Relaxed structures: MgRh6Si4

In MgRh6Si4, one Si atom in 12 (9-fold site) was replaced by Ge, As or Sb. All runs used one cell of 33 atoms, in which the atoms and the lattice relaxed.

MgRh6Si4 (P-6m2), relaxed in PBEsol:
{"group": "P-6m2", "cell": {"a": 6.972, "c": 3.632}, "sites": [["Mg", "1a", 0, 0, 0], ["Rh", "3j", 0.0676, 0.5338, 0], ["Rh", "3k", 0.3865, 0.1933, 0.5], ["Si", "1e", "2/3", "1/3", 0], ["Si", "3k", 0.1989, 0.3978, 0.5]]}

Ge substituting for Si (9-fold site) in MgRh6Si4 (P-6m2), 1 in 12, relaxed in r2SCAN:
{"group": "R32", "cell": {"a": 12.148, "c": 10.933}, "sites": [["Ge", "3a", 0, 0, 0], ["Mg", "9d", 0, 0.6668, 0], ["Rh", "9d", 0, 0.2021, 0], ["Rh", "9e", 0, 0.8598, 0.5], ["Rh", "18f", 0, 0.857, 0.1701], ["Rh", "18f", 0.0003, 0.2008, 0.3339], ["Si", "6c", 0, 0, 0.3337], ["Si", "9e", 0, 0.4674, 0.5], ["Si", "18f", 0.0003, 0.4678, 0.1663]]}

Ge substituting for Si (9-fold site) in MgRh6Si4 (P-6m2), 1 in 12, relaxed in PBEsol:
{"group": "R32", "cell": {"a": 12.12, "c": 10.882}, "sites": [["Ge", "3b", 0, 0, 0.5], ["Mg", "9e", 0, 0.667, 0.5], ["Rh", "9d", 0, 0.86, 0], ["Rh", "9e", 0, 0.2022, 0.5], ["Rh", "18f", 0, 0.8574, 0.67], ["Rh", "18f", 0.0003, 0.2008, 0.8338], ["Si", "6c", 0, 0, 0.1664], ["Si", "9d", 0, 0.4675, 0], ["Si", "18f", 0.0004, 0.468, 0.6664]]}

As substituting for Si (9-fold site) in MgRh6Si4 (P-6m2), 1 in 12, relaxed in r2SCAN:
{"group": "R32", "cell": {"a": 12.153, "c": 10.932}, "sites": [["As", "3a", 0, 0, 0], ["Mg", "9d", 0, 0.6654, 0], ["Rh", "9d", 0, 0.2002, 0], ["Rh", "9e", 0, 0.8598, 0.5], ["Rh", "18f", 0.0003, 0.8575, 0.1708], ["Rh", "18f", 0.0007, 0.2017, 0.6659], ["Si", "6c", 0, 0, 0.3349], ["Si", "9e", 0, 0.4685, 0.5], ["Si", "18f", 0.0003, 0.4681, 0.166]]}

As substituting for Si (9-fold site) in MgRh6Si4 (P-6m2), 1 in 12, relaxed in PBEsol:
{"group": "R32", "cell": {"a": 12.119, "c": 10.89}, "sites": [["As", "3b", 0, 0, 0.5], ["Mg", "9e", 0, 0.6659, 0.5], ["Rh", "9d", 0, 0.86, 0], ["Rh", "9e", 0, 0.2003, 0.5], ["Rh", "18f", 0.0003, 0.858, 0.6703], ["Rh", "18f", 0.0006, 0.2016, 0.166], ["Si", "6c", 0, 0, 0.1652], ["Si", "9d", 0, 0.4684, 0], ["Si", "18f", 0.0003, 0.4683, 0.666]]}

Sb substituting for Si (9-fold site) in MgRh6Si4 (P-6m2), 1 in 12, relaxed in r2SCAN:
{"group": "R32", "cell": {"a": 12.284, "c": 10.865}, "sites": [["Mg", "9e", 0, 0.6689, 0.5], ["Rh", "9d", 0, 0.8597, 0], ["Rh", "9e", 0, 0.2062, 0.5], ["Rh", "18f", 0.0002, 0.8522, 0.6757], ["Rh", "18f", 0.0008, 0.2016, 0.8343], ["Sb", "3b", 0, 0, 0.5], ["Si", "6c", 0, 0, 0.1651], ["Si", "9d", 0, 0.4675, 0], ["Si", "18f", 0.002, 0.4693, 0.6655]]}

Sb substituting for Si (9-fold site) in MgRh6Si4 (P-6m2), 1 in 12, relaxed in PBEsol:
{"group": "R32", "cell": {"a": 12.246, "c": 10.829}, "sites": [["Mg", "9d", 0, 0.6692, 0], ["Rh", "9d", 0, 0.2062, 0], ["Rh", "9e", 0, 0.86, 0.5], ["Rh", "18f", 0.0001, 0.8527, 0.1756], ["Rh", "18f", 0.0008, 0.2016, 0.3342], ["Sb", "3a", 0, 0, 0], ["Si", "6c", 0, 0, 0.3348], ["Si", "9e", 0, 0.4674, 0.5], ["Si", "18f", 0.0019, 0.4694, 0.1655]]}
